Relaxed point defects in Th2YSCuO5 (P4/nmm)

Each is one defect in a periodic cell, named by the atoms that it adds and removes. Nearby atoms may have rearranged, and its site needn't be the most stable one. Unless it was free, the lattice is the bulk crystal's, which may come from another functional.

S in place of one Th atom (Cu10O50S11Th19Y10, charge -2), loosely relaxed in r2SCAN:
100
Lattice="-3.9208 -7.8416 0 -7.8416 3.9208 0 0 -3.9208 -19.4059" pbc="T T T"
O -6.87 -8.825 -19.377
O -2.976 -4.967 -19.404
O -6.841 -4.835 -19.398
O -4.834 -2.955 -19.403
O -8.829 -2.921 -19.368
Th -2.96 -6.869 -18.063
Th -2.925 -2.939 -18.057
Th -6.917 -6.855 -18.014
Th -6.848 -2.877 -18.018
S -3.735 -10.008 -17.68
O -2.943 -9.01 -16.593
O -6.815 -4.857 -16.575
O -2.869 -4.868 -16.587
O -8.927 -3.039 -16.566
O -4.832 -2.955 -16.604
O -0.792 -2.973 -16.582
O -6.801 -8.891 -16.546
O -4.854 -6.866 -16.534
O -8.615 -6.879 -16.414
O -6.877 -1.217 -16.392
Th -8.757 -4.963 -15.185
Th -4.868 -4.884 -15.221
Th -8.78 -1.067 -15.174
Th -4.918 -0.974 -15.215
Th -4.967 -8.764 -15.107
O -10.792 -4.888 -13.799
O -6.838 -4.916 -13.762
O -2.932 -4.931 -13.757
O -4.887 -2.955 -13.771
O -1.004 -2.94 -13.8
O -6.864 -8.808 -13.722
O -8.837 -6.857 -13.689
O -4.908 -6.858 -13.735
O -8.79 -2.966 -13.741
O -6.862 -0.976 -13.684
Y -10.802 -6.854 -12.666
Y -2.923 -6.874 -12.669
Y -6.83 -2.951 -12.654
Y -2.943 -2.964 -12.673
Y -6.878 -6.849 -12.631
S -4.886 -8.826 -11.093
S -8.822 -4.897 -11.079
S -4.902 -4.9 -11.09
S -8.833 -0.973 -11.083
S -4.89 -0.995 -11.065
Cu -8.829 -6.859 -9.706
Cu -4.899 -6.861 -9.705
Cu -10.786 -4.907 -9.683
Cu -6.853 -4.897 -9.695
Cu -2.941 -4.893 -9.699
Cu -4.894 -2.952 -9.695
Cu -8.812 -2.941 -9.705
Cu -0.979 -2.934 -9.706
Cu -6.864 -0.983 -9.711
Cu -2.931 -0.982 -9.702
S -6.861 -6.86 -8.329
S -2.94 -6.857 -8.334
S -6.856 -2.943 -8.32
S -2.932 -2.934 -8.316
S -6.861 0.969 -8.321
Y -8.814 -4.905 -6.743
Y -4.903 -4.899 -6.74
Y -8.813 -0.976 -6.742
Y -4.896 -0.983 -6.728
Y -0.984 -0.985 -6.74
O -4.908 -6.862 -5.675
O -10.778 -4.909 -5.678
O -2.937 -4.894 -5.671
O -8.81 -2.942 -5.676
O -6.859 -4.903 -5.64
O -4.898 -2.942 -5.642
O -0.977 -2.942 -5.644
O -6.856 -0.981 -5.643
O -2.939 -0.983 -5.639
O -4.896 0.979 -5.648
Th -6.858 -6.861 -4.203
Th -10.781 -2.939 -4.246
Th -6.86 -2.945 -4.209
Th -2.937 -2.946 -4.204
Th -6.856 0.982 -4.214
O -4.89 -6.859 -2.89
O -10.779 -4.888 -2.898
O -2.947 -4.912 -2.882
O -8.83 -2.935 -2.89
O -6.854 -4.899 -2.829
O -4.894 -2.944 -2.829
O -6.846 -0.989 -2.839
O -2.947 -0.98 -2.835
O -8.813 0.972 -2.842
O -4.905 0.977 -2.834
Th -8.844 -4.858 -1.371
Th -4.894 -4.923 -1.378
Th -8.825 -0.998 -1.38
Th -4.912 -0.979 -1.402
Th -0.938 -0.987 -1.397
O -5.08 -6.926 -0.175
O -2.916 -4.722 -0.16
O -6.843 2.774 -0.153
O -8.645 -2.915 -0.137
O -4.96 -2.92 0

S in place of one Th atom (Cu10O50S11Th19Y10, charge -4), loosely relaxed in r2SCAN:
100
Lattice="-3.9208 -7.8416 0 -7.8416 3.9208 0 0 -3.9208 -19.4059" pbc="T T T"
O -8.867 -3.014 -19.376
O -4.733 -3.009 -19.351
S -0.068 -3.74 -18.145
Th -2.973 -6.94 -17.992
Th -6.95 -6.828 -17.996
Th -6.877 -2.844 -18.023
Th -2.88 -2.969 -17.919
O -6.935 -8.734 -16.679
O -5.016 -6.832 -16.562
O -3.032 -5.014 -16.608
O -6.863 -4.795 -16.616
O -8.843 -2.929 -16.593
O -4.869 -2.912 -16.592
O -3.022 -8.671 -16.415
O -8.693 -6.788 -16.436
O -6.862 -1.059 -16.433
O -1.707 -2.88 -15.908
Th -8.877 -4.88 -15.231
Th -4.926 -4.862 -15.236
Th -0.995 -4.871 -15.198
Th -4.911 -0.902 -15.235
Th -4.921 -8.765 -15.137
O -6.876 -4.859 -13.771
O -2.958 -4.871 -13.755
O -4.917 -2.906 -13.781
O -6.881 -8.749 -13.729
O -8.838 -6.814 -13.707
O -4.914 -6.795 -13.722
O -10.789 -4.854 -13.668
O -8.837 -2.897 -13.742
O -6.861 -0.935 -13.707
O -0.934 -2.906 -13.518
Y -6.888 -6.789 -12.686
Y -2.945 -6.81 -12.675
Y -6.863 -2.892 -12.718
Y -2.947 -2.898 -12.724
Y -10.761 -6.825 -12.612
S -4.901 -4.867 -11.077
S -4.896 -0.976 -11.063
S -4.902 -8.763 -11.019
S -8.805 -4.89 -11.042
S -8.83 -1.011 -11.028
Cu -8.811 -6.863 -9.705
Cu -4.908 -6.816 -9.694
Cu -10.771 -4.897 -9.679
Cu -6.846 -4.892 -9.699
Cu -2.958 -4.885 -9.687
Cu -8.804 -2.941 -9.669
Cu -4.894 -2.931 -9.706
Cu -0.984 -2.93 -9.744
Cu -6.852 -0.99 -9.704
Cu -2.948 -0.966 -9.7
S -6.868 -6.844 -8.297
S -2.94 -6.846 -8.311
S -6.827 -2.946 -8.294
S -2.927 -2.921 -8.309
S -6.859 0.963 -8.323
Y -8.776 -4.912 -6.752
Y -8.79 -0.976 -6.754
Y -0.948 -0.992 -6.76
Y -4.88 -4.894 -6.749
Y -4.868 -0.978 -6.738
O -4.881 -6.866 -5.68
O -10.749 -4.915 -5.739
O -6.828 -4.902 -5.652
O -2.915 -4.886 -5.697
O -8.785 -2.938 -5.693
O -4.874 -2.935 -5.653
O -0.95 -2.942 -5.653
O -6.831 -0.978 -5.663
O -2.907 -0.985 -5.661
O -4.867 0.974 -5.651
Th -10.757 -2.947 -4.256
Th -6.813 -6.877 -4.208
Th -6.835 -2.926 -4.213
Th -2.913 -2.945 -4.215
Th -6.827 0.981 -4.209
O -10.764 -4.877 -3.039
O -4.878 -6.873 -2.854
O -6.808 -4.897 -2.887
O -2.92 -4.915 -2.921
O -8.795 -2.948 -2.918
O -6.826 -0.984 -2.853
O -2.912 -0.996 -2.865
O -4.845 0.966 -2.856
O -4.865 -2.934 -2.844
O -8.803 0.962 -2.849
Th -8.735 -4.911 -1.414
Th -4.852 -4.875 -1.397
Th -0.936 -1.066 -1.38
Th -8.838 -1.02 -1.352
Th -4.875 -0.962 -1.344
O -6.746 2.292 -0.589
O -2.972 -4.762 -0.182
O -8.675 -2.979 -0.174
O -4.856 -6.883 -0.097
O -6.781 -4.95 -0.031
O -4.956 -2.907 -0.01
O -2.906 -1.048 -0.049
O -6.848 -0.912 -0.016

S in place of one Th atom (Cu10O50S11Th19Y10, charge -6), loosely relaxed in r2SCAN:
100
Lattice="-3.9208 -7.8416 0 -7.8416 3.9208 0 0 -3.9208 -19.4059" pbc="T T T"
Th -2.949 -6.954 -18
Th -6.922 -6.821 -18
Th -2.873 -2.953 -17.985
Th -6.838 -2.853 -17.99
S -4.173 -10.792 -17.147
O -6.816 -8.761 -16.723
O -2.901 -5.034 -16.704
O -4.835 -3.001 -16.729
O -8.767 -2.916 -16.668
O -4.964 -6.82 -16.619
O -6.812 -4.825 -16.62
O -8.624 -6.847 -16.428
O -2.896 -8.444 -16.283
O -6.73 -1.332 -16.284
Th -4.773 -4.866 -15.277
Th -4.88 -8.87 -15.218
Th -8.783 -4.901 -15.229
Th -0.919 -4.864 -15.228
O -2.61 -2.96 -15.211
Th -4.787 -1.001 -15.23
O -4.828 -6.864 -13.782
O -6.773 -4.89 -13.799
O -4.916 -2.961 -13.772
O -8.741 -2.949 -13.763
O -6.797 -8.689 -13.681
O -8.722 -6.838 -13.708
O -2.887 -5.06 -13.724
O -10.688 -4.928 -13.659
O -6.756 -0.975 -13.654
O -0.713 -2.949 -13.629
Y -2.814 -2.963 -13.03
Y -2.881 -6.93 -12.703
Y -6.753 -6.786 -12.709
Y -6.805 -2.927 -12.73
Y -10.606 -6.882 -12.63
S -4.858 -8.781 -11.014
S -8.768 -4.896 -11.014
S -4.897 -4.906 -11.045
S -8.805 -1.012 -11.023
S -4.878 -0.975 -11.011
Cu -0.969 -2.942 -9.757
Cu -8.801 -6.867 -9.679
Cu -4.893 -6.842 -9.671
Cu -10.749 -4.906 -9.685
Cu -6.818 -4.899 -9.675
Cu -2.936 -4.894 -9.702
Cu -8.793 -2.937 -9.669
Cu -4.891 -2.945 -9.706
Cu -6.845 -0.984 -9.702
Cu -2.908 -0.979 -9.704
S -6.867 -6.855 -8.274
S -2.917 -6.857 -8.293
S -6.827 -2.945 -8.273
S -2.919 -2.934 -8.305
S -6.86 0.977 -8.291
Y -8.804 -4.908 -6.763
Y -4.902 -4.894 -6.768
Y -8.81 -0.973 -6.767
Y -4.892 -0.982 -6.752
Y -0.975 -0.99 -6.77
O -4.9 -6.864 -5.736
O -10.771 -4.912 -5.708
O -6.853 -4.899 -5.666
O -2.934 -4.89 -5.712
O -8.801 -2.938 -5.709
O -4.893 -2.938 -5.672
O -0.971 -2.942 -5.674
O -6.851 -0.977 -5.673
O -2.932 -0.985 -5.676
O -4.892 0.978 -5.674
Th -10.777 -2.941 -4.264
Th -6.846 -6.863 -4.219
Th -6.859 -2.934 -4.215
Th -2.935 -2.946 -4.22
Th -6.85 0.984 -4.213
O -4.875 -6.863 -3.011
O -2.939 -4.905 -2.95
O -10.77 -4.894 -2.945
O -6.858 -4.894 -2.89
O -8.825 -2.934 -2.944
O -4.894 -2.926 -2.888
O -6.85 -0.981 -2.883
O -2.94 -0.981 -2.888
O -8.817 0.976 -2.895
O -4.894 0.975 -2.89
Th -8.824 -4.866 -1.361
Th -4.906 -4.913 -1.381
Th -8.849 -0.988 -1.373
Th -4.892 -0.972 -1.367
Th -0.959 -0.988 -1.382
O -5.243 -6.882 -0.404
O -2.965 -4.753 -0.22
O -8.661 -2.902 -0.205
O -6.843 2.785 -0.208
O -4.974 -2.924 -0.055
O -2.97 -1.085 -0.056
O -6.839 -0.894 -0.052
O -4.817 0.974 -0.076
O -6.881 -4.867 -0.027
O -8.826 0.968 -0.038

S in place of one Th atom (Cu10O50S11Th19Y10, charge -5, atomic moments summing to 0.7 μB), loosely relaxed in r2SCAN:
100
Lattice="-3.9208 -7.8416 0 -7.8416 3.9208 0 0 -3.9208 -19.4059" pbc="T T T"
Th -2.95 -6.951 -18.008
Th -6.934 -6.829 -18.011
Th -2.908 -2.958 -18.004
Th -6.836 -2.863 -18.001
S -4.202 -10.79 -17.072
O -6.852 -8.742 -16.73
O -2.92 -5.062 -16.702
O -4.815 -2.999 -16.69
O -4.964 -6.853 -16.59
O -6.799 -4.838 -16.613
O -8.747 -2.92 -16.632
O -8.679 -6.822 -16.455
O -2.871 -8.476 -16.307
O -6.717 -1.292 -16.333
O -2.292 -2.962 -15.421
Th -4.781 -4.898 -15.285
Th -4.788 -0.967 -15.251
Th -4.829 -8.816 -15.174
Th -8.763 -4.904 -15.218
Th -8.714 -1.002 -15.183
O -4.8 -6.858 -13.757
O -6.74 -4.896 -13.789
O -4.815 -2.961 -13.823
O -6.767 -8.727 -13.715
O -8.697 -6.844 -13.72
O -2.852 -5.02 -13.75
O -10.671 -4.905 -13.654
O -8.7 -2.945 -13.732
O -6.725 -0.992 -13.67
O -0.694 -2.954 -13.563
Y -2.756 -2.961 -12.967
Y -2.838 -6.902 -12.675
Y -6.74 -6.808 -12.697
Y -6.716 -2.944 -12.723
Y -10.574 -6.881 -12.613
S -4.894 -4.89 -11.073
S -4.876 -8.773 -11.035
S -8.772 -4.91 -11.027
S -8.822 -1.014 -11.035
S -4.875 -0.989 -11.04
Cu -0.988 -2.936 -9.773
Cu -8.818 -6.879 -9.685
Cu -4.911 -6.837 -9.694
Cu -10.762 -4.907 -9.7
Cu -6.82 -4.899 -9.687
Cu -2.947 -4.887 -9.709
Cu -8.812 -2.945 -9.686
Cu -4.899 -2.947 -9.704
Cu -6.85 -0.989 -9.727
Cu -2.917 -0.975 -9.714
S -6.878 -6.853 -8.295
S -2.944 -6.857 -8.316
S -6.846 -2.942 -8.298
S -2.935 -2.927 -8.317
S -6.879 0.971 -8.318
Y -8.826 -4.904 -6.763
Y -4.919 -4.89 -6.767
Y -8.829 -0.969 -6.767
Y -4.912 -0.979 -6.753
Y -0.995 -0.982 -6.769
O -4.919 -6.858 -5.724
O -10.791 -4.909 -5.704
O -6.872 -4.897 -5.67
O -2.952 -4.887 -5.708
O -8.822 -2.935 -5.71
O -4.911 -2.935 -5.672
O -0.989 -2.937 -5.676
O -6.87 -0.975 -5.673
O -2.951 -0.979 -5.676
O -4.913 0.981 -5.675
Th -10.795 -2.937 -4.266
Th -6.87 -6.858 -4.221
Th -6.877 -2.935 -4.221
Th -2.948 -2.94 -4.222
Th -6.871 0.983 -4.215
O -4.896 -6.861 -2.979
O -10.789 -4.889 -2.93
O -6.877 -4.893 -2.886
O -2.957 -4.904 -2.936
O -8.846 -2.933 -2.932
O -4.909 -2.926 -2.881
O -6.866 -0.985 -2.877
O -2.957 -0.976 -2.884
O -8.833 0.979 -2.884
O -4.916 0.976 -2.877
Th -8.842 -4.865 -1.364
Th -4.917 -4.918 -1.38
Th -8.865 -0.986 -1.372
Th -4.904 -0.979 -1.378
Th -0.973 -0.984 -1.379
O -5.183 -6.883 -0.33
O -2.978 -4.783 -0.185
O -8.679 -2.906 -0.193
O -6.857 2.807 -0.173
O -2.979 -1.066 -0.055
O -6.89 -4.885 -0.032
O -4.977 -2.927 -0.04
O -6.85 -0.898 -0.05
O -8.833 0.969 -0.016
O -4.833 0.973 -0.049

Y in place of one O atom (Cu10O49S10Th20Y11, charge +1, atomic moments summing to 1.4 μB), loosely relaxed in r2SCAN:
100
Lattice="-3.9208 -7.8416 0 -7.8416 3.9208 0 0 -3.9208 -19.4059" pbc="T T T"
O -8.81 -6.871 -19.389
Th -10.782 -6.869 -18.058
Th -6.85 -6.868 -18.058
Th -2.936 -6.869 -18.075
Th -6.853 -2.96 -18.078
Th -2.917 -2.959 -18.066
O -6.853 -4.905 -16.662
O -8.817 -2.957 -16.655
O -6.851 -8.84 -16.588
O -2.965 -8.819 -16.632
O -4.905 -6.857 -16.625
O -2.917 -4.91 -16.638
O -4.883 -2.961 -16.598
O -0.961 -2.95 -16.645
O -6.85 -1.01 -16.605
O -8.822 -6.882 -16.529
Th -4.913 -8.813 -15.252
Th -8.83 -4.866 -15.316
Th -4.887 -4.922 -15.252
Th -0.959 -4.908 -15.272
Th -4.895 -1.056 -15.289
O -4.823 -6.896 -13.865
O -6.902 -5.002 -13.915
O -2.915 -4.978 -13.905
O -10.738 -4.939 -13.869
O -8.812 -2.947 -13.916
O -1.068 -2.937 -13.925
O -4.916 -2.936 -13.691
O -6.709 -0.887 -13.667
O -7.052 -8.721 -13.635
Y -2.884 -6.891 -12.716
Y -2.856 -3.181 -12.678
Y -7.01 -3.133 -12.704
Y -11.047 -6.717 -12.631
Y -6.603 -6.724 -12.577
Y -4.905 -1.036 -11.992
S -4.792 -4.966 -11.292
S -8.863 -1.037 -11.274
S -4.933 -8.868 -11.235
S -8.771 -4.719 -11.197
Cu -9.302 -6.598 -10.114
Cu -6.623 -8.274 -9.881
Cu -7.16 -0.496 -9.948
Cu -2.692 -4.821 -9.704
Cu -11.084 -4.698 -9.703
Cu -5.008 -3.344 -9.737
Cu -4.805 -6.386 -9.561
Cu -7.17 -5.021 -9.568
Cu -8.714 -2.787 -9.644
Cu -1.21 -2.592 -9.51
S -4.865 -1.062 -9.533
S -2.867 -6.843 -8.341
S -7.012 1.201 -8.307
S -6.609 -6.745 -8.19
S -2.897 -3.181 -8.174
S -6.946 -3.135 -8.238
Y -8.786 -4.883 -6.735
Y -4.881 -4.919 -6.705
Y -8.837 -0.978 -6.738
Y -4.881 -1.015 -6.738
Y -0.951 -0.978 -6.717
O -6.849 -0.984 -5.657
O -4.882 0.968 -5.665
O -4.867 -6.873 -5.58
O -10.758 -4.899 -5.61
O -6.85 -4.916 -5.571
O -2.919 -4.928 -5.571
O -8.811 -2.945 -5.607
O -4.89 -2.95 -5.612
O -0.961 -2.944 -5.604
O -2.922 -0.994 -5.636
Th -6.839 0.97 -4.265
Th -6.85 -6.874 -4.247
Th -10.762 -2.954 -4.226
Th -2.922 -2.952 -4.242
Th -6.85 -2.945 -4.247
O -4.892 -6.874 -2.808
O -10.762 -4.919 -2.812
O -6.85 -4.911 -2.804
O -2.928 -4.907 -2.802
O -8.802 -2.951 -2.8
O -4.89 -2.951 -2.82
O -6.846 -0.986 -2.838
O -2.927 -0.994 -2.828
O -8.803 0.968 -2.824
O -4.884 0.97 -2.831
Th -4.889 -0.992 -1.461
Th -0.964 -0.994 -1.456
Th -8.805 -4.913 -1.442
Th -4.891 -4.912 -1.448
Th -8.81 -0.988 -1.45
O -4.887 -6.875 -0.018
O -6.849 -4.912 0.001
O -2.93 -4.915 -0.015
O -4.898 -2.948 -0.016
O -6.848 -0.995 -0.035
O -2.93 -0.99 -0.03
O -8.809 0.969 -0.029
O -4.887 0.965 -0.015
O -6.849 2.932 -0.011

Y in place of one O atom (Cu10O49S10Th20Y11, charge +3), loosely relaxed in r2SCAN:
100
Lattice="-3.9208 -7.8416 0 -7.8416 3.9208 0 0 -3.9208 -19.4059" pbc="T T T"
O -6.836 -8.799 -19.402
O -8.797 -6.837 -19.377
Th -10.768 -6.84 -18.091
Th -6.833 -6.834 -18.087
Th -2.924 -6.825 -18.115
Th -6.839 -2.929 -18.116
Th -2.9 -2.937 -18.101
O -6.841 -4.866 -16.658
O -6.828 -8.823 -16.563
O -2.932 -8.778 -16.638
O -4.885 -6.833 -16.643
O -2.892 -4.876 -16.622
O -4.866 -2.957 -16.612
O -8.808 -2.907 -16.642
O -0.928 -2.917 -16.636
O -6.839 -0.994 -16.582
O -8.806 -6.852 -16.475
Th -8.797 -4.804 -15.368
Th -4.885 -1.055 -15.353
Th -4.852 -8.786 -15.307
Th -4.868 -4.936 -15.293
Th -0.963 -4.845 -15.292
O -4.764 -6.907 -13.878
O -6.893 -5.104 -13.9
O -2.894 -4.971 -13.892
O -8.698 -2.895 -13.879
O -1.149 -2.852 -13.888
O -10.679 -4.961 -13.848
O -4.951 -2.918 -13.693
O -6.525 -0.571 -13.58
O -7.233 -8.557 -13.492
Y -2.828 -6.879 -12.725
Y -6.955 -3.294 -12.661
Y -2.902 -3.237 -12.629
Y -6.431 -6.728 -12.487
Y -11.208 -6.594 -12.517
Y -4.973 -0.95 -12.022
S -4.701 -5.015 -11.263
S -8.72 -4.885 -11.31
S -5.01 -8.771 -11.238
S -8.84 -0.905 -11.242
Cu -5.101 -3.178 -9.976
Cu -7.143 -1.566 -9.974
Cu -9.355 -6.489 -9.915
Cu -2.874 -4.908 -9.667
Cu -9.005 -3.336 -9.67
Cu -3.468 -8.72 -9.615
Cu -4.901 -6.566 -9.602
Cu -7.133 -5.125 -9.571
Cu -2.632 -1.035 -9.582
S -4.96 -0.817 -9.564
Cu -0.907 -3.28 -9.509
S -2.913 -6.834 -8.341
S -6.985 -3.166 -8.338
S -2.893 -3.049 -8.314
S -6.64 -6.834 -8.213
S -7.01 1.275 -8.232
Y -8.817 -4.859 -6.706
Y -4.899 -4.894 -6.72
Y -4.871 -0.953 -6.723
Y -8.841 -0.935 -6.716
Y -0.953 -0.94 -6.695
O -4.895 -2.917 -5.655
O -6.852 -0.952 -5.681
O -4.887 1.008 -5.653
O -4.869 -6.828 -5.589
O -10.763 -4.857 -5.587
O -6.854 -4.874 -5.609
O -2.934 -4.88 -5.62
O -8.812 -2.904 -5.624
O -0.967 -2.913 -5.61
O -2.926 -0.957 -5.631
Th -6.846 -2.911 -4.262
Th -2.928 -2.916 -4.254
Th -6.845 1.005 -4.256
Th -6.845 -6.831 -4.247
Th -10.763 -2.909 -4.23
O -6.841 -0.952 -2.85
O -4.887 -6.836 -2.815
O -10.759 -4.88 -2.81
O -6.846 -4.873 -2.818
O -2.924 -4.87 -2.821
O -8.799 -2.914 -2.81
O -4.888 -2.912 -2.842
O -2.922 -0.956 -2.836
O -8.802 1.002 -2.829
O -4.882 1.008 -2.834
Th -8.799 -4.877 -1.461
Th -4.883 -4.875 -1.473
Th -8.805 -0.957 -1.473
Th -4.879 -0.955 -1.48
Th -0.957 -0.957 -1.476
O -4.872 -6.838 -0.018
O -2.92 -4.881 -0.019
O -4.891 -2.915 -0.029
O -6.841 -0.965 -0.04
O -2.918 -0.955 -0.032
O -8.799 1 -0.031
O -4.874 1.002 -0.021
O -6.838 2.966 -0.004

Y in place of one O atom (Cu10O49S10Th20Y11, charge +5), loosely relaxed in r2SCAN:
100
Lattice="-3.9208 -7.8416 0 -7.8416 3.9208 0 0 -3.9208 -19.4059" pbc="T T T"
O -8.783 -6.819 -19.403
Th -10.743 -6.806 -18.128
Th -6.818 -6.794 -18.124
Th -2.89 -6.789 -18.141
Th -6.832 -2.899 -18.136
Th -2.886 -2.902 -18.134
O -2.873 -8.735 -16.656
O -4.857 -6.763 -16.677
O -4.815 -10.712 -16.65
O -6.807 -8.772 -16.58
O -6.826 -4.824 -16.633
O -2.865 -4.825 -16.621
O -8.792 -2.857 -16.602
O -4.848 -2.913 -16.647
O -6.835 -0.953 -16.616
O -8.777 -6.797 -16.507
Th -4.887 -0.994 -15.455
Th -4.798 -8.708 -15.428
Th -8.75 -4.761 -15.351
Th -4.849 -4.86 -15.328
Th -0.953 -4.768 -15.309
O -4.678 -6.865 -13.911
O -2.886 -4.839 -13.866
O -1.32 -2.66 -13.896
O -6.807 -5.048 -13.811
O -10.672 -4.84 -13.844
O -8.579 -2.84 -13.834
O -5.038 -2.825 -13.75
O -6.548 -0.194 -13.772
O -7.367 -8.393 -13.42
Y -2.712 -6.737 -12.791
Y -11.46 -6.376 -12.584
Y -6.858 -3.256 -12.566
Y -3.105 -3.012 -12.635
Y -6.22 -6.718 -12.508
Y -5.132 -0.237 -12.204
S -8.733 -5.526 -11.405
S -8.555 -1.03 -11.287
S -4.461 -5.19 -11.211
S -5.203 -8.904 -11.003
S -4.971 -2.056 -10.568
Cu -7.391 -4.972 -9.661
Cu -1.15 -3.245 -9.709
Cu -11.291 -5.077 -9.559
Cu -8.79 -2.619 -9.639
Cu -6.798 -0.987 -9.61
Cu -3.138 -1.16 -9.497
Cu -9.012 -6.806 -9.435
Cu -4.992 -6.599 -9.374
Cu -2.928 -5.035 -9.414
Cu -5.164 -3.962 -9.413
S -2.861 -7.112 -8.47
S -6.968 -7.004 -8.378
S -7.024 -3.22 -8.314
S -6.984 0.862 -8.31
S -2.9 -3.129 -8.223
Y -8.814 -4.876 -6.667
Y -4.884 -0.955 -6.678
Y -0.986 -0.981 -6.67
Y -8.834 -0.942 -6.665
Y -4.888 -4.889 -6.625
O -6.853 -0.977 -5.653
O -4.891 -6.868 -5.646
O -10.783 -4.898 -5.637
O -6.855 -4.901 -5.601
O -2.935 -4.908 -5.598
O -8.82 -2.925 -5.623
O -4.899 -2.92 -5.634
O -0.969 -2.928 -5.602
O -2.935 -0.977 -5.629
O -4.891 0.985 -5.63
Th -6.848 -6.847 -4.225
Th -10.766 -2.935 -4.225
Th -6.852 -2.917 -4.232
Th -2.929 -2.921 -4.22
Th -6.843 0.996 -4.235
O -4.88 -6.834 -2.842
O -10.753 -4.885 -2.832
O -6.839 -4.875 -2.821
O -2.919 -4.877 -2.827
O -8.803 -2.914 -2.82
O -4.884 -2.913 -2.84
O -6.841 -0.955 -2.843
O -2.918 -0.959 -2.834
O -8.803 1.007 -2.828
O -4.878 1.008 -2.834
Th -8.788 -4.872 -1.47
Th -4.873 -4.864 -1.475
Th -8.798 -0.946 -1.479
Th -4.877 -0.947 -1.482
Th -0.945 -0.942 -1.486
O -4.855 -6.82 -0.036
O -6.825 -4.851 -0.006
O -2.906 -4.853 -0.031
O -4.869 -2.892 -0.039
O -6.833 -0.938 -0.036
O -2.901 -0.925 -0.04
O -8.782 1.026 -0.033
O -4.863 1.019 -0.032
O -6.824 2.989 -0.026

Y in place of one O atom (Cu10O49S10Th20Y11, charge -1, atomic moments summing to 1.3 μB), loosely relaxed in r2SCAN:
100
Lattice="-3.9208 -7.8416 0 -7.8416 3.9208 0 0 -3.9208 -19.4059" pbc="T T T"
O -6.815 -8.806 -19.401
O -8.773 -6.845 -19.388
O -8.778 -2.922 -19.404
Th -10.743 -6.838 -18.062
Th -6.814 -6.837 -18.056
Th -2.892 -2.951 -18.051
Th -6.829 -2.924 -18.069
Th -2.901 -6.817 -18.047
O -2.922 -8.784 -16.676
O -4.886 -6.813 -16.668
O -6.825 -8.815 -16.61
O -6.837 -4.861 -16.638
O -2.887 -4.868 -16.632
O -8.786 -2.915 -16.601
O -4.869 -2.939 -16.629
O -0.908 -2.929 -16.645
O -6.831 -0.99 -16.65
O -8.785 -6.835 -16.525
Th -4.86 -8.792 -15.332
Th -8.789 -4.82 -15.278
Th -4.899 -1.032 -15.311
Th -4.905 -4.86 -15.218
Th -8.721 -0.91 -15.191
O -4.788 -6.895 -13.966
O -10.738 -4.864 -13.975
O -2.885 -4.868 -13.947
O -1.164 -2.813 -13.919
O -6.633 -0.417 -13.885
O -6.928 -5.15 -13.846
O -8.69 -2.914 -13.836
O -5.016 -2.929 -13.769
O -7.192 -8.761 -13.614
Y -2.878 -6.778 -12.844
Y -2.975 -3.086 -12.674
Y -6.498 -6.942 -12.568
Y -11.174 -6.467 -12.546
Y -7.328 -3.68 -12.181
Y -5.327 -1.107 -12.031
S -4.544 -5.185 -11.255
S -8.416 -0.996 -11.266
Cu -8.734 -6.334 -11.118
S -5.335 -9.023 -11.021
S -9.706 -4.359 -10.984
Cu -7.191 -7.866 -9.975
Cu -5.276 -3.439 -10.045
Cu -1.326 -3.254 -9.872
Cu -6.737 0.1 -9.9
Cu -6.912 -5.451 -9.812
Cu -4.809 -6.949 -9.556
Cu -11.303 -5.242 -9.625
Cu -8.938 -2.524 -9.583
Cu -3.184 -4.895 -9.454
S -5.014 -1.311 -9.486
S -7.131 -3.527 -8.549
S -2.957 -6.822 -8.175
S -2.718 -3.145 -8.116
S -6.595 -6.947 -7.973
S -6.901 1.182 -7.979
Y -8.761 -4.928 -6.767
Y -4.782 -0.95 -6.766
Y -4.84 -4.95 -6.745
Y -0.924 -0.997 -6.709
Y -8.804 -0.927 -6.744
O -4.857 -2.943 -5.67
O -6.789 -0.991 -5.669
O -6.804 -4.902 -5.57
O -8.757 -2.94 -5.634
O -2.881 -1.007 -5.554
O -4.827 0.973 -5.569
O -4.824 -6.87 -5.517
O -10.719 -4.891 -5.545
O -2.891 -4.913 -5.537
O -0.933 -2.956 -5.504
Th -6.806 -2.932 -4.297
Th -6.798 0.977 -4.253
Th -6.798 -6.857 -4.236
Th -10.712 -2.946 -4.24
Th -2.901 -2.947 -4.239
O -4.844 -6.856 -2.774
O -10.72 -4.906 -2.788
O -6.808 -4.894 -2.798
O -2.891 -4.895 -2.782
O -8.756 -2.932 -2.801
O -4.86 -2.934 -2.828
O -6.81 -0.972 -2.832
O -2.891 -0.977 -2.791
O -8.77 0.986 -2.776
O -4.844 0.987 -2.792
Th -8.776 -0.964 -1.451
Th -4.856 -0.972 -1.458
Th -8.765 -4.895 -1.443
Th -4.854 -4.889 -1.441
Th -0.924 -0.972 -1.45
O -4.854 -6.849 -0.001
O -2.892 -4.884 -0.018
O -4.862 -2.919 -0.024
O -6.82 -0.97 -0.022
O -2.895 -0.962 -0.019
O -4.856 0.986 -0.008
O -6.809 2.961 -0.012
